Relaxed structures: Im-3 CoSb3(110) on P42/mnm ZnF2(100)

1 cell of CoSb3(110) on 4 of ZnF2(100), with [1-11] along [01-2]; the film is strained by +3.8% and −1.8% in the plane and +0.1% along its normal. The learned potential PET-MAD placed the film on the substrate, for up to three pairs of terminations. DFT then relaxed up to 6 Å on each side of the interface, with the rest of the substrate held and the rest of the film rigid, and the same atoms of each slab alone.

The interface (16 Co, 64 F, 48 Sb and 32 Zn atoms), relaxed in r2SCAN+rVV10:
160
Lattice="6.264 4.683 0 -6.264 4.683 0 0 0 60.48" pbc="T T F"
F -0.003 1.725 7.602
F -3.135 6.408 7.602
F -0.003 6.407 7.602
F 3.129 6.407 7.602
Zn -1.568 2.306 8.575
Zn 1.564 2.306 8.575
Zn -1.568 6.989 8.575
Zn 1.564 6.989 8.575
F -3.133 3.37 9.451
F -0.001 3.37 9.451
F 3.131 3.37 9.451
F -0.001 8.053 9.451
F -4.697 5.656 10.065
F -1.565 5.656 10.065
F 1.568 5.656 10.065
F 4.699 5.656 10.065
Zn 0.001 0.006 10.95
Zn -3.131 4.689 10.95
Zn 0.001 4.689 10.95
Zn 3.133 4.689 10.95
F -4.696 3.748 11.853
F -1.564 3.748 11.853
F 1.568 3.748 11.853
F 4.7 3.748 11.853
F 0 1.41 12.388
F -3.132 6.093 12.388
F 0 6.093 12.388
F 3.132 6.093 12.388
Zn -1.566 2.342 13.295
Zn 1.566 2.341 13.295
Zn -1.566 7.024 13.295
Zn 1.566 7.024 13.295
F -3.132 3.265 14.218
F 0 3.265 14.218
F 3.132 3.265 14.218
F 0 7.948 14.218
F -4.698 5.606 14.713
F -1.566 5.606 14.713
F 1.566 5.606 14.713
F 4.698 5.606 14.713
Zn 0 0 15.636
Zn -3.132 4.683 15.636
Zn 0 4.683 15.636
Zn 3.132 4.683 15.636
F -4.698 3.76 16.559
F -1.566 3.76 16.559
F 1.566 3.76 16.559
F 4.698 3.76 16.559
F 0 1.418 17.054
F -3.132 6.101 17.054
F 0 6.101 17.054
F 3.132 6.101 17.054
Zn -1.566 2.342 17.977
Zn 1.566 2.341 17.977
Zn -1.566 7.024 17.977
Zn 1.566 7.024 17.977
F -3.132 3.265 18.901
F 0 3.265 18.901
F 3.132 3.265 18.901
F 0 7.948 18.901
F -4.698 5.606 19.396
F -1.566 5.606 19.396
F 1.566 5.606 19.396
F 4.698 5.606 19.396
Zn 0 0 20.319
Zn -3.132 4.683 20.319
Zn 0 4.683 20.319
Zn 3.132 4.683 20.319
F -4.692 3.745 21.201
F -1.566 3.744 21.23
F 1.56 3.735 21.215
F 4.69 3.731 21.203
F -0.022 1.367 21.82
F -3.143 6.078 21.77
F -0.009 6.082 21.759
F 3.151 6.084 21.78
Zn 1.564 7.058 22.642
Zn 1.565 2.338 22.666
Zn -1.58 2.373 22.699
Zn -1.578 7.029 22.67
F -0.014 8.076 23.45
F 3.108 3.371 23.506
F 0.006 3.314 23.551
F -3.141 3.351 23.56
F 1.541 5.741 24.109
F -4.657 5.774 24.246
F -1.582 5.764 24.201
F 4.657 5.762 24.294
Zn -0.011 0.03 24.939
Zn -0.013 4.709 24.99
Zn 3.08 4.657 25.013
Zn -3.169 4.588 25.161
F 4.687 3.715 25.782
F -4.841 3.877 25.895
F -1.518 3.969 25.93
F 1.539 4.245 26.068
Co -1.296 7.942 27.701
Sb 2.81 2.425 28.447
Sb -1.148 0.87 28.537
Sb -3.205 4.102 28.606
Sb -0.378 4.212 29.684
Sb -0.232 7.106 29.68
Co 1.828 3.294 30.639
Sb 2.986 5.621 30.552
Sb 0.804 0.93 30.707
Co -4.368 3.288 30.697
Sb -2.36 4.206 31.838
Sb -2.358 7.132 31.765
Sb -1.222 0.945 32.769
Sb 0.876 4.118 32.85
Sb 0.877 7.141 32.87
Co -1.268 3.287 33.888
Co -1.27 7.969 33.889
Sb 2.853 4.091 34.917
Sb 2.856 7.161 34.918
Sb -1.32 5.627 34.976
Sb -0.219 2.409 36.003
Sb -0.215 8.851 36.004
Co 1.863 3.288 37.083
Sb -3.308 5.629 37.051
Sb 0.771 5.625 37.12
Co 1.864 7.969 37.083
Sb -2.317 2.408 38.157
Sb 3.951 4.164 38.154
Sb 0.872 2.488 39.249
Sb -5.392 4.099 39.245
Sb -1.218 5.628 39.188
Co -1.27 3.286 40.276
Co -1.268 7.97 40.274
Sb 2.856 2.478 41.305
Sb -3.411 4.091 41.304
Sb 4.944 5.627 41.362
Sb -0.214 4.168 42.391
Sb -0.219 7.092 42.389
Sb 2.956 5.629 43.438
Sb 0.771 0.942 43.507
Co 1.864 3.286 43.469
Co 1.864 7.97 43.47
Sb -2.313 4.164 44.541
Sb -2.317 7.091 44.544
Sb -1.218 0.945 45.575
Sb 0.872 4.099 45.631
Sb 0.872 7.171 45.636
Co -1.268 3.287 46.661
Co -1.27 7.969 46.663
Sb 2.866 4.106 47.706
Sb 2.854 7.149 47.693
Sb -1.32 5.629 47.766
Sb -0.171 8.883 48.71
Sb -0.179 2.45 48.782
Co 1.903 3.293 49.892
Sb -3.331 5.607 49.857
Co 1.818 7.973 49.866
Sb 0.713 5.621 49.966
Sb 4.098 4.216 50.835
Sb -2.33 2.422 50.868
Sb 0.914 2.415 52.041
Sb -1.335 5.584 52.016
Sb 0.662 8.8 51.965
Co -1.192 3.296 52.764

The strained slab of Im-3 CoSb3(110) alone (16 Co and 48 Sb atoms), relaxed in r2SCAN+rVV10:
64
Lattice="6.264 4.683 0 -6.264 4.683 0 0 0 38.4" pbc="T T F"
Co -1.385 7.991 6.712
Sb 2.734 2.517 7.384
Sb -1.203 0.899 7.479
Sb -3.312 4.148 7.473
Sb -0.449 4.254 8.608
Sb -0.249 7.135 8.617
Sb 2.943 5.676 9.482
Sb 0.755 0.976 9.643
Co -4.402 3.342 9.618
Co 1.764 3.341 9.568
Sb -2.412 7.184 10.689
Sb -2.405 4.254 10.756
Sb -1.27 0.991 11.697
Sb 0.821 4.169 11.775
Sb 0.826 7.195 11.791
Co -1.322 3.335 12.812
Co -1.324 8.017 12.814
Sb 2.799 4.138 13.842
Sb 2.803 7.209 13.843
Sb -1.374 5.674 13.9
Sb -0.273 2.457 14.927
Sb -0.268 8.898 14.929
Co -4.454 3.334 16.007
Co 1.81 3.335 16.008
Sb -3.362 5.677 15.976
Sb 0.717 5.673 16.044
Sb -2.371 2.456 17.082
Sb 3.897 4.212 17.079
Sb -1.272 5.676 18.113
Sb 0.818 2.536 18.174
Sb -5.446 4.147 18.169
Co -1.324 3.334 19.201
Co -1.322 8.018 19.199
Sb 2.803 2.526 20.229
Sb -3.465 4.139 20.229
Sb 4.89 5.674 20.287
Sb -0.268 4.215 21.315
Sb -0.273 7.14 21.314
Sb 0.717 0.99 22.431
Co -4.454 3.335 22.394
Co 1.81 3.334 22.394
Sb 2.902 5.677 22.362
Sb -2.367 4.212 23.466
Sb -2.371 7.139 23.469
Sb -1.272 0.993 24.499
Sb 0.818 4.147 24.556
Sb 0.818 7.219 24.56
Co -1.322 3.335 25.586
Co -1.324 8.017 25.587
Sb 2.812 4.154 26.631
Sb 2.8 7.197 26.618
Sb -1.374 5.677 26.691
Sb -0.225 8.93 27.634
Sb -0.233 2.498 27.707
Co 1.849 3.341 28.817
Sb -3.385 5.655 28.782
Co 1.764 8.021 28.791
Sb 0.659 5.669 28.89
Sb -2.384 2.47 29.793
Sb 4.044 4.264 29.76
Sb -1.389 5.632 30.941
Sb 0.609 8.848 30.89
Sb 0.86 2.462 30.965
Co -1.246 3.344 31.688

The interface (16 Co, 64 F, 48 Sb and 32 Zn atoms), relaxed in r2SCAN+rVV10:
160
Lattice="6.264 4.683 0 -6.264 4.683 0 0 0 60.48" pbc="T T F"
F -0.003 1.725 7.851
F -3.135 6.408 7.851
F -0.003 6.407 7.851
F 3.129 6.407 7.851
Zn -1.568 2.306 8.824
Zn 1.564 2.306 8.824
Zn -1.568 6.989 8.824
Zn 1.564 6.989 8.824
F -3.133 3.37 9.7
F -0.001 3.37 9.7
F 3.131 3.37 9.7
F -0.001 8.053 9.7
F -4.697 5.656 10.314
F -1.565 5.656 10.314
F 1.568 5.656 10.314
F 4.699 5.656 10.314
Zn 0.001 0.006 11.199
Zn -3.131 4.689 11.199
Zn 0.001 4.689 11.199
Zn 3.133 4.689 11.199
F -4.696 3.748 12.102
F -1.564 3.748 12.102
F 1.568 3.748 12.102
F 4.7 3.748 12.102
F 0 1.41 12.637
F -3.132 6.093 12.637
F 0 6.093 12.637
F 3.132 6.093 12.637
Zn -1.566 2.342 13.544
Zn 1.566 2.341 13.544
Zn -1.566 7.024 13.544
Zn 1.566 7.024 13.544
F -3.132 3.265 14.467
F 0 3.265 14.467
F 3.132 3.265 14.467
F 0 7.948 14.467
F -4.698 5.606 14.962
F -1.566 5.606 14.962
F 1.566 5.606 14.962
F 4.698 5.606 14.962
Zn 0 0 15.885
Zn -3.132 4.683 15.885
Zn 0 4.683 15.885
Zn 3.132 4.683 15.885
F -4.698 3.76 16.809
F -1.566 3.76 16.809
F 1.566 3.76 16.809
F 4.698 3.76 16.809
F 0 1.418 17.303
F -3.132 6.101 17.303
F 0 6.101 17.303
F 3.132 6.101 17.303
Zn -1.566 2.342 18.227
Zn 1.566 2.341 18.227
Zn -1.566 7.024 18.227
Zn 1.566 7.024 18.227
F -3.132 3.265 19.15
F 0 3.265 19.15
F 3.132 3.265 19.15
F 0 7.948 19.15
F -4.698 5.606 19.645
F -1.566 5.606 19.645
F 1.566 5.606 19.645
F 4.698 5.606 19.645
Zn 0 0 20.568
Zn -3.132 4.683 20.568
Zn 0 4.683 20.568
Zn 3.132 4.683 20.568
F -4.702 3.696 21.423
F -1.559 3.717 21.416
F 4.686 3.724 21.434
F 1.565 3.758 21.494
F -0.023 6.037 22.012
F 3.147 6.048 21.995
F -3.195 6.1 22.044
F 0.042 1.337 22.139
Zn -1.56 2.332 22.866
Zn 1.564 6.946 22.888
Zn -1.608 6.994 22.871
Zn 1.593 2.549 23.041
F -3.133 3.355 23.585
F -0.027 8.002 23.611
F -0.092 3.362 23.795
F 3.243 3.388 23.89
F -1.563 5.725 24.428
F 1.576 5.659 24.411
F 4.574 5.717 24.449
F -4.607 5.8 24.436
Zn 0.01 0.143 24.799
Zn -3.075 4.619 25.08
Zn -0.028 4.641 25.472
Zn 3.017 4.687 25.516
F -4.687 3.632 25.69
F 1.49 3.47 25.904
F -1.743 3.804 26.191
F 5.49 4.242 26.456
Co 0.854 8.6 27.46
Sb 0.241 6.111 27.744
Sb 3.042 5.252 28.201
Sb -3.397 3.369 28.615
Sb -2.141 6.519 29.244
Sb -0.144 3.41 29.315
Sb -0.112 0.335 29.419
Co 4.003 4.241 30.387
Co -2.253 4.199 30.522
Sb 1.837 3.451 31.406
Sb -4.396 5.092 31.476
Sb -2.271 1.874 31.553
Sb -1.214 8.028 32.518
Sb -1.198 5.119 32.567
Co -5.385 4.23 33.621
Co 0.879 4.229 33.622
Sb 1.971 6.57 33.59
Sb -0.214 1.892 33.659
Sb 2.966 3.352 34.693
Sb -3.302 5.109 34.696
Sb -2.203 1.888 35.727
Sb -0.113 5.029 35.788
Sb -0.113 8.1 35.783
Co -2.255 4.23 36.815
Co 4.011 4.23 36.813
Sb -4.396 3.426 37.843
Sb 1.871 5.039 37.844
Sb -2.305 6.573 37.901
Sb -1.2 3.349 38.93
Sb 5.06 5.108 38.928
Sb 1.971 1.887 39.977
Co -5.386 4.229 40.009
Co 0.879 4.23 40.008
Sb -0.214 6.575 40.046
Sb -3.298 3.352 41.08
Sb 2.962 5.109 41.083
Sb -2.203 6.571 42.113
Sb -0.113 0.346 42.174
Sb -0.113 3.417 42.17
Co -2.253 4.23 43.2
Co 4.009 4.23 43.202
Sb 1.868 3.426 44.23
Sb -4.393 5.039 44.23
Sb -2.305 1.89 44.288
Sb -1.204 5.108 45.315
Sb -1.2 8.032 45.316
Sb -0.214 1.892 46.432
Co -5.385 4.23 46.395
Co 0.879 4.229 46.395
Sb 1.971 6.57 46.363
Sb 2.972 3.36 47.438
Sb -3.302 5.104 47.432
Sb -2.24 1.89 48.511
Sb -0.086 5.046 48.588
Sb -0.065 8.081 48.599
Co -2.273 4.238 49.531
Co 4.028 4.217 49.562
Sb -2.682 6.558 50.433
Sb -4.367 3.375 50.713
Sb 1.937 5.055 50.698
Sb -1.236 3.327 51.591
Sb 5.102 5.149 51.659
Sb 1.551 1.671 52.381
Co 0.835 3.961 52.553

The strained slab of Im-3 CoSb3(110) alone (16 Co and 48 Sb atoms), relaxed in r2SCAN+rVV10:
64
Lattice="6.264 4.683 0 -6.264 4.683 0 0 0 38.4" pbc="T T F"
Co -5.359 4.108 6.654
Sb 0.181 6.519 6.83
Sb -3.234 3.479 7.488
Sb 2.803 5.272 7.549
Sb -0.256 0.359 8.521
Sb -0.202 3.369 8.46
Sb -1.811 6.554 8.862
Co 3.887 4.216 9.628
Co -2.284 4.232 9.681
Sb 1.734 3.37 10.597
Sb -4.502 4.996 10.605
Sb -2.355 1.889 10.697
Sb -1.284 5.092 11.802
Sb -1.3 8.029 11.77
Co -5.464 4.202 12.814
Co 0.8 4.201 12.815
Sb 1.893 6.542 12.783
Sb -0.293 1.863 12.851
Sb 2.887 3.324 13.886
Sb -3.381 5.08 13.889
Sb -2.281 1.86 14.919
Sb -0.192 5 14.98
Sb -0.192 8.072 14.976
Co -2.333 4.202 16.008
Co 3.932 4.202 16.006
Sb -4.474 3.398 17.036
Sb 1.793 5.01 17.036
Sb -2.384 6.545 17.094
Sb -1.278 3.321 18.122
Sb 4.981 5.079 18.121
Sb 1.893 1.859 19.169
Co -5.464 4.201 19.201
Co 0.8 4.202 19.201
Sb -0.293 6.546 19.238
Sb -3.377 3.324 20.273
Sb 2.883 5.08 20.276
Sb -2.281 6.543 21.306
Sb -0.192 0.317 21.367
Sb -0.192 3.389 21.363
Co -2.332 4.202 22.392
Co 3.93 4.202 22.394
Sb 1.79 3.398 23.422
Sb -4.471 5.01 23.423
Sb -2.384 1.862 23.481
Sb -1.283 5.079 24.508
Sb -1.278 8.004 24.509
Sb -0.293 1.863 25.625
Co -5.464 4.202 25.588
Co 0.8 4.201 25.588
Sb 1.893 6.542 25.556
Sb 2.894 3.332 26.63
Sb -3.38 5.076 26.625
Sb -2.318 1.862 27.704
Sb -0.165 5.018 27.781
Sb -0.144 8.052 27.792
Co -2.352 4.209 28.724
Co 3.949 4.189 28.754
Sb -2.76 6.53 29.625
Sb -4.445 3.347 29.905
Sb 1.859 5.027 29.891
Sb -1.314 3.299 30.783
Sb 5.024 5.121 30.851
Sb 1.473 1.643 31.573
Co 0.757 3.933 31.746
